Relaxed crystal structures

Mn2FeSi (F-43m), relaxed in PBEsol:
{"group": "F-43m", "cell": {"a": 5.522}, "sites": [["Mn", "4a", 0, 0, 0], ["Mn", "4c", 0.25, 0.25, 0.25], ["Fe", "4b", 0.5, 0.5, 0.5], ["Si", "4d", 0.75, 0.75, 0.75]]}

MnBe2Si (I-4m2), relaxed in r2SCAN:
{"group": "I-4m2", "cell": {"a": 3.311, "c": 7.095}, "sites": [["Mn", "2a", 0, 0, 0], ["Be", "2b", 0, 0, 0.5], ["Be", "2c", 0, 0.5, 0.25], ["Si", "2d", 0, 0.5, 0.75]]}

MnBe2Si (R3m), relaxed in r2SCAN:
{"group": "R3m", "cell": {"a": 3.626, "c": 11.344}, "sites": [["Mn", "3a", 0, 0, 0], ["Be", "3a", 0, 0, 0.2103], ["Be", "3a", 0, 0, 0.5788], ["Si", "3a", 0, 0, 0.7876]]}

MnBe2Si (R3m), relaxed in PBEsol:
{"group": "R3m", "cell": {"a": 3.541, "c": 11.167}, "sites": [["Mn", "3a", 0, 0, 0], ["Be", "3a", 0, 0, 0.2146], ["Be", "3a", 0, 0, 0.5847], ["Si", "3a", 0, 0, 0.786]]}

MnAl2Si (P42nm), relaxed in r2SCAN:
{"group": "P4_2nm", "cell": {"a": 6.323, "c": 5.909}, "sites": [["Mn", "4c", 0.3407, 0.3407, 0], ["Al", "4b", 0, 0.5, -0.0666], ["Si", "4c", 0.1459, 0.1459, 0.2586], ["Al", "4c", 0.1537, 0.1537, 0.7282]]}
